Relaxed structures from a DFT study of Se on As's site at the antiphase boundary on (110) in AlAs (F-43m)

They can include metastable forms and reference structures, such as a clean host or a free molecule. Learned potentials proposed many of the starting structures, and made any amorphous part.

A guest at one site (Al108As107Se, charge +1), relaxed in r2SCAN:
216
Lattice="0 11.3577 0 -12.0466 0 0 0 0 36.3408" pbc="T T T"
Al -10.039 3.065 0.883
Al -6.021 3.061 0.888
Al -2.011 3.061 0.887
As -8.03 4.477 0.885
As -4.016 4.481 0.886
As -0.002 4.477 0.885
Al -10.039 8.735 0.893
Al -6.023 8.733 0.892
Al -2.008 8.733 0.892
As -8.031 10.152 0.884
As -4.016 10.15 0.883
As -0.001 10.152 0.884
Al -8.017 0.219 2.868
Al -4.016 0.215 2.872
Al -0.015 0.219 2.868
As -10.039 1.62 2.907
As -6.019 1.638 2.914
As -2.013 1.638 2.914
Al -8.033 5.899 2.875
Al -4.016 5.901 2.879
Al 0.001 5.899 2.875
As -10.039 7.316 2.923
As -6.027 7.317 2.924
As -2.005 7.317 2.924
Al -10.039 3.123 4.829
Al -6.014 3.074 4.909
Al -2.018 3.074 4.909
As -8.023 4.482 4.885
As -4.016 4.489 4.879
As -0.009 4.482 4.885
Al -10.039 8.749 4.924
Al -6.019 8.757 4.923
Al -2.013 8.757 4.923
As -12.04 10.17 4.873
As -8.039 10.17 4.873
As -4.016 10.168 4.875
Se -10.039 1.577 6.908
As -6.024 1.558 6.891
As -2.008 1.558 6.891
As -10.039 7.225 6.893
As -6.022 7.229 6.887
As -2.01 7.229 6.887
Al -7.973 0.04 6.985
Al -0.059 0.04 6.985
Al -4.016 0.076 6.98
Al -8.029 5.773 6.981
Al -4.016 5.764 6.983
Al -0.003 5.773 6.981
Al -7.993 4.198 8.967
Al -4.016 4.183 8.968
Al -0.039 4.198 8.967
Al -12.034 9.847 8.996
Al -8.045 9.847 8.996
Al -4.016 9.86 8.97
As -6.017 2.71 9.066
As -2.015 2.71 9.066
As -10.039 2.761 9.129
As -10.04 8.384 9.062
As -6.027 8.4 9.051
As -2.006 8.4 9.051
Al -6.017 1.182 11.038
Al -2.015 1.182 11.038
Al -10.039 6.861 11.037
Al -6.023 6.867 11.024
Al -2.01 6.867 11.025
Al -10.039 1.145 11.064
As -12.045 5.455 11.076
As -8.034 5.455 11.076
As -4.016 5.459 11.067
As -8.023 11.129 11.083
As -4.016 11.128 11.074
As -0.009 11.129 11.083
As -10.039 2.631 13.025
As -6.02 2.623 13.031
As -2.012 2.623 13.031
As -10.039 8.299 13.033
As -6.023 8.296 13.029
As -2.009 8.296 13.03
Al -8.025 4.039 13.075
Al -4.016 4.046 13.07
Al -0.008 4.039 13.075
Al -8.029 9.71 13.081
Al -4.016 9.714 13.073
Al -0.003 9.71 13.081
Al -10.039 1.196 15.055
Al -6.022 1.2 15.057
Al -2.011 1.2 15.057
As -8.031 5.46 15.064
As -4.016 5.46 15.065
As -0.001 5.46 15.064
Al -10.039 6.876 15.059
Al -6.023 6.877 15.057
Al -2.009 6.877 15.057
As -8.03 11.14 15.064
As -4.016 11.138 15.063
As -0.002 11.141 15.064
As -10.039 2.62 17.06
As -6.023 2.619 17.064
As -2.009 2.619 17.064
Al -8.031 4.038 17.069
Al -4.016 4.038 17.07
Al -0.002 4.038 17.069
As -10.039 8.298 17.064
As -6.024 8.298 17.063
As -2.008 8.298 17.063
Al -8.032 9.718 17.07
Al -4.016 9.717 17.07
Al -0.001 9.718 17.07
Al -10.039 1.198 19.081
Al -6.024 1.198 19.084
Al -2.009 1.198 19.084
As -8.032 5.46 19.062
As -4.016 5.461 19.063
As 0 5.46 19.062
Al -10.039 6.877 19.083
Al -6.024 6.877 19.083
Al -2.008 6.877 19.083
As -8.032 11.139 19.063
As -4.016 11.139 19.063
As -0.001 11.139 19.063
As -10.039 2.62 21.095
As -6.024 2.62 21.097
As -2.008 2.62 21.097
Al -8.032 4.036 21.063
Al -4.016 4.036 21.064
Al -0.001 4.036 21.063
As -10.039 8.299 21.097
As -6.024 8.299 21.096
As -2.008 8.299 21.096
Al -8.032 9.714 21.064
Al -4.016 9.714 21.064
Al 0 9.714 21.064
Al -10.039 1.178 23.102
Al -6.024 1.177 23.103
Al -2.008 1.177 23.103
As -8.032 5.453 23.052
As -4.016 5.453 23.052
As 0 5.453 23.052
Al -10.039 6.856 23.103
Al -6.024 6.856 23.103
Al -2.008 6.856 23.103
As -8.032 11.132 23.052
As -4.016 11.131 23.052
As 0 11.132 23.052
As -10.039 2.714 25.062
As -6.024 2.714 25.062
As -2.008 2.714 25.062
As -10.039 8.393 25.063
As -6.024 8.393 25.062
As -2.008 8.393 25.062
Al -8.032 4.172 25.154
Al -4.016 4.172 25.154
Al -0.001 4.172 25.154
Al -8.032 9.851 25.155
Al -4.016 9.851 25.154
Al 0 9.851 25.155
Al -8.032 0.084 27.133
Al -4.016 0.084 27.133
Al 0 0.084 27.133
Al -8.032 5.763 27.133
Al -4.016 5.763 27.133
Al 0 5.763 27.133
As -10.039 1.543 27.226
As -6.024 1.543 27.226
As -2.008 1.543 27.226
As -10.039 7.221 27.226
As -6.024 7.221 27.226
As -2.008 7.222 27.226
Al -10.039 3.079 29.185
Al -6.024 3.079 29.184
Al -2.008 3.079 29.184
As -8.032 4.483 29.237
As -4.016 4.483 29.236
As 0 4.483 29.237
Al -10.039 8.758 29.185
Al -6.024 8.758 29.185
Al -2.008 8.758 29.185
As -8.032 10.161 29.237
As -4.016 10.161 29.236
As 0 10.161 29.237
Al -8.031 0.221 31.224
Al -4.016 0.221 31.223
Al -0.001 0.221 31.224
As -10.039 1.636 31.193
As -6.024 1.636 31.192
As -2.008 1.636 31.192
Al -8.032 5.9 31.224
Al -4.016 5.9 31.224
Al 0 5.9 31.224
As -10.039 7.315 31.193
As -6.024 7.315 31.192
As -2.008 7.315 31.192
Al -10.039 3.059 33.204
Al -6.023 3.058 33.204
Al -2.009 3.058 33.204
As -8.031 4.475 33.227
As -4.016 4.475 33.226
As 0 4.475 33.227
Al -10.039 8.738 33.205
Al -6.024 8.737 33.204
Al -2.008 8.737 33.204
As -8.031 10.155 33.226
As -4.016 10.154 33.225
As 0 10.155 33.226
Al -8.03 0.218 35.218
Al -4.016 0.216 35.219
Al -0.002 0.218 35.218
As -10.039 1.636 35.226
As -6.023 1.638 35.225
As -2.009 1.638 35.225
Al -8.032 5.898 35.218
Al -4.016 5.898 35.217
Al 0 5.898 35.218
As -10.039 7.317 35.226
As -6.024 7.316 35.225
As -2.008 7.316 35.225

A guest at one site (Al108As107Se, charge +1), relaxed in r2SCAN:
216
Lattice="0 11.3577 0 -12.0466 0 0 0 0 36.3408" pbc="T T T"
Al -10.027 3.058 0.886
Al -6.024 3.052 0.891
Al -2.021 3.058 0.886
As -8.027 4.477 0.88
As -4.021 4.477 0.88
As 0 4.463 0.888
Al -10.041 8.736 0.893
Al -6.024 8.738 0.896
Al -2.007 8.736 0.893
As -8.035 10.155 0.891
As -4.013 10.155 0.891
As -0.001 10.155 0.889
Al 0 5.947 2.812
Al -8.026 0.217 2.885
Al -4.021 0.217 2.885
Al 0 0.21 2.885
As -10.046 1.64 2.915
As -6.024 1.641 2.923
As -2.001 1.64 2.915
Al -8.022 5.894 2.869
Al -4.026 5.894 2.87
As -10.031 7.313 2.934
As -6.024 7.32 2.923
As -2.016 7.313 2.934
Al -9.959 3.024 4.93
Al -2.089 3.024 4.93
Al -6.024 3.067 4.932
As -8.028 4.503 4.883
As -4.02 4.503 4.883
Se -0.001 4.475 4.871
Al -10.039 8.767 4.929
Al -6.024 8.757 4.929
Al -2.009 8.768 4.929
As -8.031 10.165 4.881
As -4.017 10.165 4.881
As 0 10.166 4.882
As -10.049 1.548 6.906
As -6.024 1.548 6.898
As -1.998 1.548 6.905
As -10.028 7.228 6.884
As -6.024 7.232 6.894
As -2.019 7.228 6.884
Al -8.029 0.084 6.985
Al -4.018 0.084 6.985
Al -0.001 0.075 6.99
Al -8.022 5.764 7.003
Al -4.025 5.764 7.002
Al 0 5.803 7.055
Al -0.001 4.149 8.988
Al -8.024 4.179 8.983
Al -4.024 4.179 8.982
Al -8.036 9.857 8.972
Al -4.012 9.858 8.972
Al -0.001 9.854 8.978
As -10.031 2.717 9.068
As -6.024 2.712 9.065
As -2.016 2.717 9.068
As -10.044 8.389 9.059
As -6.024 8.402 9.059
As -2.004 8.389 9.059
Al -10.038 1.176 11.038
Al -6.024 1.177 11.033
Al -2.009 1.176 11.038
Al -10.037 6.858 11.034
Al -6.024 6.867 11.032
Al -2.011 6.858 11.034
As -8.029 5.457 11.076
As -4.019 5.457 11.076
As -0.001 5.456 11.066
As -8.032 11.13 11.072
As -4.015 11.13 11.072
As 0 11.132 11.074
As -10.039 2.624 13.028
As -6.024 2.62 13.028
As -2.009 2.624 13.028
As -10.04 8.301 13.028
As -6.024 8.303 13.031
As -2.008 8.301 13.028
Al -8.029 4.038 13.073
Al -4.018 4.038 13.073
Al -0.001 4.037 13.068
Al -8.032 9.717 13.072
Al -4.016 9.717 13.072
Al 0 9.716 13.073
Al -10.039 1.201 15.054
Al -6.024 1.2 15.055
Al -2.008 1.201 15.054
As -8.031 5.462 15.063
As -4.016 5.462 15.063
As -0.001 5.462 15.059
Al -10.039 6.878 15.053
Al -6.024 6.879 15.055
Al -2.009 6.878 15.053
As -8.032 11.141 15.062
As -4.015 11.141 15.062
As -0.001 11.141 15.062
As -10.039 2.621 17.062
As -6.024 2.62 17.063
As -2.008 2.621 17.062
Al -8.031 4.04 17.068
Al -4.016 4.04 17.067
Al -0.001 4.04 17.065
As -10.04 8.299 17.061
As -6.024 8.3 17.063
As -2.008 8.299 17.061
Al -8.032 9.719 17.067
Al -4.016 9.719 17.067
Al -0.001 9.719 17.067
Al -10.04 1.2 19.08
Al -6.024 1.2 19.081
Al -2.008 1.2 19.08
As -8.032 5.462 19.062
As -4.016 5.462 19.062
As -0.001 5.462 19.06
Al -10.039 6.879 19.08
Al -6.024 6.879 19.081
Al -2.008 6.879 19.08
As -8.032 11.141 19.062
As -4.016 11.141 19.062
As -0.001 11.141 19.062
As -10.039 2.622 21.095
As -6.024 2.622 21.096
As -2.008 2.622 21.095
Al -8.032 4.038 21.061
Al -4.016 4.038 21.061
Al -0.001 4.038 21.061
As -10.039 8.301 21.095
As -6.024 8.301 21.096
As -2.008 8.301 21.095
Al -8.032 9.716 21.061
Al -4.016 9.716 21.061
Al -0.001 9.716 21.061
Al -10.04 1.179 23.1
Al -6.024 1.179 23.1
Al -2.008 1.179 23.1
As -8.032 5.455 23.051
As -4.016 5.455 23.051
As -0.001 5.454 23.051
Al -10.039 6.858 23.1
Al -6.024 6.858 23.1
Al -2.008 6.858 23.1
As -8.032 11.133 23.051
As -4.016 11.133 23.051
As -0.001 11.133 23.051
As -10.039 2.716 25.062
As -6.024 2.715 25.062
As -2.008 2.716 25.062
As -10.04 8.394 25.062
As -6.024 8.395 25.062
As -2.008 8.394 25.062
Al -8.032 4.174 25.153
Al -4.016 4.174 25.153
Al -0.001 4.174 25.153
Al -8.032 9.853 25.153
Al -4.016 9.853 25.153
Al -0.001 9.853 25.153
Al -8.032 0.086 27.132
Al -4.016 0.086 27.132
Al -0.001 0.086 27.132
Al -8.032 5.765 27.131
Al -4.016 5.765 27.131
Al -0.001 5.765 27.133
As -10.04 1.544 27.226
As -6.024 1.544 27.225
As -2.008 1.544 27.226
As -10.039 7.223 27.226
As -6.024 7.223 27.225
As -2.008 7.223 27.226
Al -10.039 3.08 29.183
Al -6.024 3.08 29.183
Al -2.008 3.08 29.183
As -8.032 4.483 29.236
As -4.016 4.483 29.236
As -0.001 4.484 29.239
Al -10.04 8.759 29.184
Al -6.024 8.759 29.183
Al -2.008 8.759 29.184
As -8.032 10.162 29.237
As -4.016 10.162 29.237
As -0.001 10.162 29.237
Al -8.032 0.221 31.223
Al -4.016 0.221 31.223
Al -0.001 0.222 31.223
As -10.04 1.638 31.193
As -6.024 1.637 31.192
As -2.008 1.638 31.193
Al -8.031 5.9 31.222
Al -4.017 5.9 31.222
Al -0.001 5.9 31.226
As -10.039 7.316 31.194
As -6.024 7.316 31.192
As -2.008 7.316 31.194
Al -10.038 3.059 33.204
Al -6.024 3.056 33.204
Al -2.01 3.059 33.204
As -8.031 4.476 33.226
As -4.017 4.475 33.226
As -0.001 4.475 33.232
Al -10.04 8.738 33.204
Al -6.024 8.738 33.203
Al -2.008 8.738 33.204
As -8.032 10.154 33.227
As -4.015 10.154 33.227
As -0.001 10.155 33.227
Al -8.032 0.214 35.22
Al -4.016 0.214 35.22
Al -0.001 0.217 35.219
As -10.039 1.636 35.226
As -6.024 1.634 35.226
As -2.008 1.636 35.226
Al -8.029 5.899 35.215
Al -4.019 5.899 35.215
Al -0.001 5.902 35.219
As -10.039 7.317 35.228
As -6.024 7.322 35.227
As -2.009 7.317 35.228

A guest at one site (Al108As107Se, charge +1), relaxed in r2SCAN:
216
Lattice="0 11.3577 0 -12.0466 0 0 0 0 36.3408" pbc="T T T"
Al -10.039 3.108 0.817
Al -6.013 3.052 0.886
Al -2.019 3.052 0.886
As -8.022 4.474 0.897
As -4.016 4.48 0.889
As -0.01 4.474 0.897
Al -10.039 8.723 0.901
Al -6.02 8.731 0.903
Al -2.012 8.731 0.903
As -12.039 10.156 0.878
As -8.04 10.156 0.877
As -4.016 10.155 0.886
Al -7.955 0.167 2.885
Al -4.016 0.206 2.887
Al -0.077 0.167 2.885
Se -10.039 1.639 2.921
As -6.02 1.652 2.924
As -2.012 1.652 2.924
Al -8.033 5.904 2.89
Al -4.016 5.896 2.89
Al 0.001 5.904 2.89
As -10.039 7.317 2.926
As -6.025 7.316 2.927
As -2.007 7.316 2.927
Al -2.018 3.072 4.95
As -8.024 4.478 4.875
As -4.016 4.487 4.884
As -0.008 4.478 4.875
Al -10.039 8.747 4.935
Al -6.02 8.757 4.932
Al -2.012 8.757 4.932
As -12.037 10.17 4.893
As -8.041 10.169 4.893
As -4.016 10.167 4.885
Al -10.039 3.125 5.022
Al -6.013 3.072 4.95
As -10.039 1.526 6.908
As -6.018 1.547 6.905
As -2.014 1.547 6.905
As -10.039 7.223 6.896
As -6.026 7.227 6.891
As -2.006 7.227 6.891
Al -8.017 0.085 7.006
Al -4.016 0.08 6.999
Al -0.015 0.085 7.006
Al -8.031 5.764 6.995
Al -4.016 5.768 6.992
Al -0.001 5.764 6.995
Al -8.027 4.177 8.977
Al -4.016 4.183 8.977
Al -0.005 4.177 8.977
Al -8.03 9.848 8.981
Al -4.016 9.849 8.977
Al -0.002 9.848 8.981
As -10.039 2.721 9.062
As -6.021 2.719 9.067
As -2.011 2.719 9.067
As -10.039 8.392 9.062
As -6.024 8.39 9.061
As -2.008 8.39 9.061
Al -10.039 1.178 11.032
Al -6.022 1.18 11.034
Al -2.01 1.18 11.034
Al -10.039 6.858 11.033
Al -6.024 6.858 11.033
Al -2.008 6.858 11.033
As -8.032 5.454 11.073
As -4.016 5.455 11.076
As 0 5.454 11.073
As -8.031 11.134 11.072
As -4.016 11.131 11.072
As -0.001 11.134 11.072
As -10.039 2.622 13.027
As -6.023 2.622 13.03
As -2.008 2.622 13.03
As -10.039 8.302 13.028
As -6.024 8.302 13.028
As -2.008 8.302 13.028
Al -8.031 4.037 13.07
Al -4.016 4.038 13.072
Al -0.001 4.037 13.07
Al -8.031 9.717 13.07
Al -4.016 9.717 13.071
Al 0 9.717 13.07
Al -10.039 1.2 15.051
Al -6.024 1.2 15.053
Al -2.008 1.2 15.053
As -8.032 5.462 15.062
As -4.016 5.462 15.063
As 0 5.462 15.062
Al -10.039 6.879 15.052
Al -6.024 6.879 15.052
Al -2.008 6.879 15.052
As -8.031 11.141 15.062
As -4.016 11.141 15.062
As 0 11.141 15.062
As -10.039 2.621 17.061
As -6.024 2.621 17.062
As -2.008 2.621 17.062
Al -8.031 4.04 17.065
Al -4.016 4.04 17.065
Al 0 4.04 17.065
As -10.039 8.3 17.061
As -6.024 8.3 17.061
As -2.008 8.3 17.061
Al -8.032 9.719 17.065
Al -4.016 9.719 17.065
Al 0 9.719 17.065
Al -10.039 1.2 19.078
Al -6.024 1.2 19.078
Al -2.008 1.2 19.078
As -8.032 5.462 19.061
As -4.016 5.462 19.061
As 0 5.462 19.061
Al -10.039 6.879 19.078
Al -6.024 6.879 19.078
Al -2.008 6.879 19.078
As -8.032 11.141 19.061
As -4.016 11.141 19.061
As 0 11.141 19.061
As -10.039 2.622 21.095
As -6.024 2.622 21.095
As -2.008 2.622 21.095
Al -8.031 4.038 21.059
Al -4.016 4.038 21.059
Al 0 4.038 21.059
As -10.039 8.301 21.095
As -6.024 8.301 21.095
As -2.008 8.301 21.095
Al -8.032 9.717 21.059
Al -4.016 9.716 21.059
Al 0 9.717 21.059
As -4.016 5.455 23.05
Al -10.039 1.179 23.098
Al -6.024 1.179 23.097
Al -2.008 1.179 23.097
As -8.032 5.454 23.05
As 0 5.454 23.05
Al -10.039 6.858 23.097
Al -6.024 6.858 23.097
Al -2.008 6.858 23.097
As -8.032 11.133 23.05
As -4.016 11.133 23.05
As 0 11.133 23.05
As -10.039 2.716 25.061
As -6.024 2.716 25.06
As -2.008 2.716 25.06
Al -4.016 4.174 25.15
As -10.039 8.394 25.061
As -6.024 8.394 25.06
As -2.008 8.394 25.06
Al -8.031 4.174 25.15
Al 0 4.174 25.15
Al -8.032 9.853 25.15
Al -4.016 9.853 25.15
Al 0 9.853 25.15
Al -8.031 0.086 27.129
Al -4.016 0.086 27.129
Al -0.001 0.086 27.129
Al -8.032 5.765 27.129
Al -4.016 5.765 27.129
Al 0 5.765 27.129
As -10.039 1.544 27.225
As -6.024 1.544 27.223
As -2.008 1.544 27.223
As -10.039 7.223 27.224
As -6.024 7.223 27.224
As -2.008 7.223 27.224
Al -10.039 3.08 29.181
Al -6.023 3.08 29.179
Al -2.009 3.08 29.179
As -8.031 4.483 29.236
As -4.016 4.484 29.235
As 0 4.483 29.236
Al -10.039 8.759 29.18
Al -6.024 8.759 29.18
Al -2.008 8.759 29.18
As -8.032 10.163 29.235
As -4.016 10.162 29.235
As 0 10.163 29.235
Al -8.03 0.221 31.22
Al -4.016 0.219 31.22
Al -0.002 0.221 31.22
As -10.039 1.636 31.194
As -6.023 1.637 31.19
As -2.009 1.637 31.19
Al -8.032 5.9 31.22
Al -4.016 5.901 31.219
Al 0 5.9 31.22
As -10.039 7.316 31.192
As -6.024 7.316 31.191
As -2.008 7.316 31.191
Al -10.039 3.063 33.198
Al -6.02 3.06 33.198
Al -2.011 3.06 33.198
As -8.03 4.475 33.226
As -4.016 4.48 33.226
As -0.002 4.475 33.226
Al -10.039 8.735 33.202
Al -6.024 8.733 33.204
Al -2.008 8.733 33.204
As -4.016 10.15 33.225
As -8.031 10.152 33.224
As 0 10.152 33.224
Al -8.018 0.218 35.21
Al -4.016 0.21 35.216
Al -0.013 0.218 35.21
As -10.039 1.624 35.223
As -6.018 1.639 35.22
As -2.014 1.639 35.22
Al -8.033 5.895 35.217
Al -4.016 5.898 35.221
Al 0.001 5.895 35.217
As -10.039 7.316 35.228
As -6.027 7.317 35.232
As -2.005 7.317 35.232

A guest at one site (Al108As107Se, charge +1), relaxed in r2SCAN:
216
Lattice="0 11.3577 0 -12.0466 0 0 0 0 36.3408" pbc="T T T"
Al -9.96 3.001 0.905
Al -6.023 3.043 0.905
Al -2.087 3.001 0.905
As -8.027 4.49 0.89
As -4.02 4.49 0.89
Se 0 4.475 0.89
Al -10.039 8.743 0.905
Al -6.023 8.732 0.905
Al -2.008 8.743 0.905
As -8.03 10.155 0.89
As -4.016 10.155 0.89
As 0 10.154 0.89
Al -8.027 0.216 2.89
Al -4.02 0.216 2.89
Al 0 0.208 2.892
As -10.046 1.639 2.934
As -6.023 1.639 2.928
As -2 1.639 2.934
Al -8.021 5.893 2.908
Al -4.026 5.893 2.908
As -10.029 7.315 2.918
As -6.023 7.32 2.928
As -2.018 7.316 2.918
Al 0 5.949 2.972
Al -6.023 3.072 4.945
As -8.026 4.484 4.892
As -4.021 4.484 4.892
As 0 4.464 4.883
Al -10.04 8.758 4.945
Al -6.023 8.762 4.94
Al -2.007 8.758 4.945
As -8.035 10.165 4.881
As -4.012 10.165 4.881
As 0 10.163 4.885
Al -10.024 3.077 4.951
Al -2.022 3.077 4.951
As -10.039 1.542 6.9
As -6.023 1.541 6.899
As -2.008 1.542 6.9
As -10.037 7.223 6.897
As -6.023 7.231 6.898
As -2.009 7.224 6.897
Al -8.031 0.082 6.994
Al -4.016 0.082 6.994
Al 0 0.084 6.996
Al -8.027 5.768 7
Al -4.02 5.768 7
Al 0 5.768 6.992
Al -8.029 4.175 8.977
Al -4.018 4.175 8.977
Al 0 4.172 8.971
Al -8.031 9.853 8.976
Al -4.015 9.853 8.976
Al 0 9.853 8.976
As -10.038 2.717 9.062
As -6.023 2.714 9.062
As -2.009 2.717 9.062
As -10.04 8.394 9.062
As -6.023 8.396 9.064
As -2.007 8.394 9.062
Al -10.039 1.18 11.03
Al -6.023 1.179 11.031
Al -2.008 1.18 11.031
Al -10.039 6.858 11.03
Al -6.023 6.859 11.031
Al -2.008 6.858 11.03
As -8.031 5.455 11.074
As -4.016 5.455 11.074
As 0 5.454 11.067
As -8.032 11.134 11.072
As -4.015 11.134 11.072
As 0 11.134 11.072
As -10.039 2.623 13.028
As -6.023 2.622 13.028
As -2.008 2.623 13.028
As -10.039 8.302 13.027
As -6.023 8.302 13.028
As -2.008 8.302 13.027
Al -8.031 4.038 13.069
Al -4.016 4.038 13.069
Al 0 4.038 13.066
Al -8.031 9.717 13.068
Al -4.015 9.717 13.068
Al 0 9.717 13.068
Al -10.039 1.201 15.049
Al -6.023 1.2 15.05
Al -2.008 1.201 15.049
Al -10.039 6.879 15.049
Al -6.023 6.88 15.05
Al -2.008 6.879 15.049
As -8.031 5.463 15.062
As -4.016 5.463 15.062
As 0 5.462 15.06
As -8.031 11.141 15.061
As -4.015 11.141 15.061
As 0 11.141 15.061
As -10.039 2.621 17.061
As -6.023 2.621 17.061
As -2.008 2.621 17.061
Al -8.031 4.04 17.063
Al -4.016 4.04 17.062
Al 0 4.041 17.062
As -10.039 8.3 17.061
As -6.023 8.3 17.061
As -2.008 8.3 17.061
Al -8.031 9.719 17.062
Al -4.015 9.719 17.062
Al 0 9.719 17.062
Al -10.039 1.201 19.075
Al -6.023 1.2 19.075
Al -2.008 1.201 19.075
As -8.031 5.462 19.06
As -4.016 5.462 19.06
As 0 5.462 19.06
Al -10.039 6.879 19.075
Al -6.023 6.879 19.075
Al -2.008 6.879 19.075
As -8.031 11.141 19.06
As -4.015 11.141 19.06
As 0 11.141 19.06
As -10.039 2.623 21.094
As -6.023 2.623 21.094
As -2.008 2.623 21.094
Al -8.031 4.038 21.057
Al -4.016 4.038 21.057
Al 0 4.038 21.057
As -10.039 8.301 21.094
As -6.023 8.302 21.094
As -2.008 8.301 21.094
Al -8.031 9.717 21.057
Al -4.015 9.717 21.057
Al 0 9.717 21.057
As -8.031 5.455 23.049
As -4.016 5.455 23.049
As -8.031 11.134 23.049
As -4.015 11.134 23.05
As 0 11.133 23.05
Al -10.039 1.18 23.095
Al -6.023 1.179 23.095
Al -2.008 1.18 23.095
As 0 5.455 23.051
Al -10.039 6.858 23.095
Al -6.023 6.859 23.095
Al -2.008 6.858 23.095
As -10.039 2.716 25.06
As -6.023 2.716 25.059
As -2.008 2.716 25.06
Al -8.031 4.174 25.148
Al -4.016 4.174 25.148
As -10.039 8.394 25.06
As -6.023 8.395 25.059
As -2.007 8.395 25.06
Al -8.031 9.853 25.148
Al -4.015 9.853 25.148
Al 0 9.853 25.149
Al 0 4.174 25.15
Al -8.031 0.086 27.127
Al -4.015 0.086 27.127
Al 0 0.087 27.127
Al -8.03 5.765 27.126
Al -4.016 5.765 27.126
Al 0 5.764 27.131
As -10.039 1.545 27.223
As -6.023 1.544 27.223
As -2.008 1.545 27.223
As -10.039 7.223 27.224
As -6.023 7.224 27.223
As -2.008 7.223 27.224
Al -10.037 3.08 29.178
Al -6.023 3.077 29.178
Al -2.009 3.08 29.178
As -8.03 4.483 29.234
As -4.017 4.483 29.234
As 0 4.482 29.24
Al -10.039 8.759 29.178
Al -6.023 8.759 29.177
Al -2.007 8.759 29.178
As -8.032 10.162 29.235
As -4.015 10.162 29.235
As 0 10.163 29.235
Al -8.031 0.217 31.221
Al -4.015 0.217 31.221
Al 0 0.219 31.22
As -10.039 1.635 31.191
As -6.023 1.633 31.19
As -2.008 1.636 31.191
Al -8.028 5.902 31.216
Al -4.019 5.902 31.216
Al 0 5.905 31.219
As -10.038 7.316 31.193
As -6.023 7.321 31.192
As -2.009 7.316 31.193
Al -10.026 3.058 33.195
Al -6.023 3.051 33.2
Al -2.02 3.058 33.195
As -8.026 4.476 33.22
As -4.02 4.476 33.22
As 0 4.462 33.228
Al -10.04 8.736 33.201
Al -6.023 8.738 33.206
Al -2.006 8.735 33.202
As -8.034 10.155 33.231
As -4.012 10.155 33.231
As 0 10.154 33.228
Al -8.026 0.213 35.228
Al -4.02 0.213 35.228
Al 0 0.205 35.226
As -10.047 1.64 35.22
As -6.023 1.64 35.227
As -2 1.64 35.22
Al -8.021 5.89 35.212
Al -4.025 5.89 35.212
Al 0 5.946 35.152
As -10.029 7.315 35.238
As -6.023 7.32 35.229
As -2.017 7.315 35.238
